Relaxed structures: R-3m TlErS2(0001) on Fd-3m Ge(100)

6 cells of TlErS2(0001) on 5 of Ge(100), with [11-20] along [011]; the film is strained by +1.4% and −2.4% in the plane and +0.6% along its normal. The learned potential PET-MAD placed the film on the substrate, for up to three pairs of terminations. DFT then relaxed up to 6 Å on each side of the interface, with the rest of the substrate held and the rest of the film rigid, and the same atoms of each slab alone.

The interface (18 Er, 80 Ge, 10 H, 36 S and 18 Tl atoms), relaxed in r2SCAN+rVV10:
162
Lattice="4.0008 0 0 0 20.004 0 0 0 60.48" pbc="T T F"
H 1.194 2.016 7.355
H 2.812 2.007 7.36
H 1.194 6.016 7.355
H 2.812 6.008 7.36
H 1.194 10.017 7.355
H 2.812 10.009 7.36
H 1.194 14.018 7.355
H 2.812 14.01 7.36
H 1.194 18.019 7.355
H 2.812 18.011 7.36
Ge 0.005 2.009 8.299
Ge 0.005 6.01 8.299
Ge 0.005 10.011 8.299
Ge 0.005 14.011 8.299
Ge 0.005 18.012 8.299
Ge 0.003 0.008 9.676
Ge 0.003 4.009 9.676
Ge 0.003 8.01 9.676
Ge 0.003 12.011 9.676
Ge 0.003 16.012 9.676
Ge 2.004 0.005 11.086
Ge 2.004 4.005 11.086
Ge 2.004 8.006 11.086
Ge 2.004 12.007 11.086
Ge 2.004 16.008 11.086
Ge 2.001 2.005 12.507
Ge 2.001 6.005 12.507
Ge 2.001 10.006 12.507
Ge 2.001 14.007 12.507
Ge 2.001 18.008 12.507
Ge 0 2 13.923
Ge 0 6.001 13.923
Ge 0 10.002 13.923
Ge 0 14.003 13.923
Ge 0 18.004 13.923
Ge 0 0 15.338
Ge 0 4.001 15.338
Ge 0 8.002 15.338
Ge 0 12.002 15.338
Ge 0 16.003 15.338
Ge 2 0 16.752
Ge 2 4.001 16.752
Ge 2 8.002 16.752
Ge 2 12.002 16.752
Ge 2 16.003 16.752
Ge 2 2 18.167
Ge 2 6.001 18.167
Ge 2 10.002 18.167
Ge 2 14.003 18.167
Ge 2 18.004 18.167
Ge 0 2 19.581
Ge 0 6.001 19.581
Ge 0 10.002 19.581
Ge 0 14.003 19.581
Ge 0 18.004 19.581
Ge 0 0 20.996
Ge 0 4.001 20.996
Ge 0 8.002 20.996
Ge 0 12.002 20.996
Ge 0 16.003 20.996
Ge 2 0 22.41
Ge 2 4.001 22.41
Ge 2 8.002 22.41
Ge 2 12.002 22.41
Ge 2 16.003 22.41
Ge 2 2 23.825
Ge 2 6.001 23.825
Ge 2 10.002 23.825
Ge 2 14.003 23.825
Ge 2 18.004 23.825
Ge 0.002 5.983 25.237
Ge 3.997 10.017 25.239
Ge 4 18.002 25.232
Ge 0.004 1.99 25.251
Ge 3.996 14.005 25.251
Ge 3.99 7.998 26.594
Ge 0.035 3.993 26.693
Ge 3.967 12.005 26.701
Ge 0.001 16.004 26.659
Ge 3.996 19.996 26.663
Ge 1.988 7.996 27.989
Ge 1.999 16.212 28.086
Ge 1.996 19.786 28.091
Ge 2.044 4.082 28.162
Ge 1.957 11.911 28.174
Ge 2.066 1.9 29.325
Ge 1.881 14.1 29.329
Ge 1.977 6.131 29.624
Ge 1.95 9.854 29.628
Ge 1.993 17.996 29.831
Tl 3.945 7.995 30.97
Tl 0.09 1.614 31.16
Tl 3.835 14.445 31.177
S 1.017 19.795 33
S 1.043 12.991 33.122
S 3.077 16.247 33.056
S 3.056 3.013 33.183
S 1.062 6.393 33.2
S 3.071 9.627 33.233
Er 3.057 18.605 34.417
Er 3.078 5.313 34.598
Er 3.067 11.885 34.595
Er 1.066 15.238 34.625
Er 1.054 1.926 34.687
Er 1.071 8.591 34.692
S 1.054 17.559 35.935
S 3.053 0.752 36.078
S 1.075 4.17 36.109
S 1.059 10.884 36.125
S 3.062 14.163 36.106
S 3.067 7.481 36.196
Tl 3.066 3.101 38.342
Tl 1.065 6.435 38.342
Tl 3.066 9.769 38.342
Tl 1.065 13.103 38.342
Tl 3.066 16.437 38.342
Tl 1.065 19.771 38.342
S 1.062 1.971 40.619
S 3.062 5.305 40.619
S 1.062 8.639 40.619
S 3.062 11.973 40.619
S 1.062 15.307 40.619
S 3.062 18.641 40.619
Er 3.063 0.877 42.104
Er 1.063 4.211 42.104
Er 3.063 7.545 42.104
Er 1.063 10.879 42.104
Er 3.063 14.213 42.104
Er 1.063 17.547 42.104
S 3.063 3.115 43.593
S 1.062 6.449 43.593
S 3.063 9.783 43.593
S 1.062 13.117 43.593
S 3.063 16.451 43.593
S 1.062 19.785 43.593
Tl 1.065 1.99 45.854
Tl 3.066 5.324 45.854
Tl 1.065 8.658 45.854
Tl 3.066 11.992 45.854
Tl 1.065 15.326 45.854
Tl 3.066 18.66 45.854
S 3.06 0.956 48.113
S 1.059 4.229 48.13
S 3.06 7.624 48.113
S 1.059 10.897 48.13
S 3.06 14.292 48.113
S 1.059 17.565 48.13
Er 1.06 6.488 49.625
Er 1.06 13.156 49.625
Er 1.06 19.824 49.625
Er 3.06 3.183 49.676
Er 3.06 9.851 49.676
Er 3.06 16.519 49.676
S 3.06 5.437 51.144
S 3.06 12.105 51.144
S 3.06 18.773 51.144
S 1.059 2.052 51.204
S 1.059 8.72 51.204
S 1.059 15.388 51.204
Tl 3.06 0.889 53.069
Tl 3.06 7.557 53.069
Tl 3.06 14.225 53.069

The strained slab of R-3m TlErS2(0001) alone (18 Er, 36 S and 18 Tl atoms), relaxed in r2SCAN+rVV10:
72
Lattice="4.0008 0 0 0 20.004 0 0 0 35.84" pbc="T T F"
Tl 3.055 0.843 7.041
Tl 3.055 7.511 7.041
Tl 3.055 14.179 7.041
S 3.055 2.978 8.945
S 1.054 6.348 8.892
S 3.055 9.646 8.945
S 1.054 13.016 8.892
S 3.055 16.314 8.944
S 1.054 19.684 8.892
Er 1.054 1.916 10.417
Er 3.055 5.223 10.39
Er 1.054 8.584 10.417
Er 3.055 11.89 10.39
Er 1.054 15.252 10.416
Er 3.055 18.559 10.39
S 3.055 0.79 11.899
S 1.054 4.171 11.884
S 3.055 7.458 11.899
S 1.054 10.839 11.884
S 3.055 14.126 11.898
S 1.054 17.507 11.884
Tl 3.056 3.085 14.155
Tl 1.055 6.419 14.155
Tl 3.056 9.753 14.155
Tl 1.055 13.087 14.155
Tl 3.056 16.421 14.155
Tl 1.055 19.755 14.155
S 1.052 1.955 16.431
S 3.052 5.289 16.431
S 1.052 8.623 16.431
S 3.052 11.957 16.431
S 1.052 15.292 16.431
S 3.052 18.626 16.431
Er 3.053 0.862 17.917
Er 1.053 4.196 17.917
Er 3.053 7.53 17.917
Er 1.053 10.864 17.917
Er 3.053 14.198 17.917
Er 1.053 17.532 17.917
S 3.053 3.1 19.406
S 1.052 6.434 19.406
S 3.053 9.768 19.406
S 1.052 13.102 19.406
S 3.053 16.436 19.406
S 1.052 19.77 19.406
Tl 1.055 1.974 21.667
Tl 3.056 5.308 21.667
Tl 1.055 8.642 21.667
Tl 3.056 11.976 21.667
Tl 1.055 15.31 21.667
Tl 3.056 18.644 21.667
S 3.05 0.94 23.926
S 1.049 4.213 23.943
S 3.05 7.608 23.926
S 1.049 10.881 23.943
S 3.05 14.276 23.926
S 1.049 17.549 23.943
Er 1.05 6.472 25.437
Er 1.05 13.14 25.437
Er 1.05 19.808 25.437
Er 3.05 3.167 25.489
Er 3.05 9.835 25.489
Er 3.05 16.503 25.489
S 1.049 2.037 27.017
S 3.05 5.421 26.957
S 1.049 8.705 27.017
S 3.05 12.089 26.957
S 1.049 15.373 27.017
S 3.05 18.757 26.957
Tl 3.05 0.873 28.882
Tl 3.05 7.541 28.882
Tl 3.05 14.209 28.882
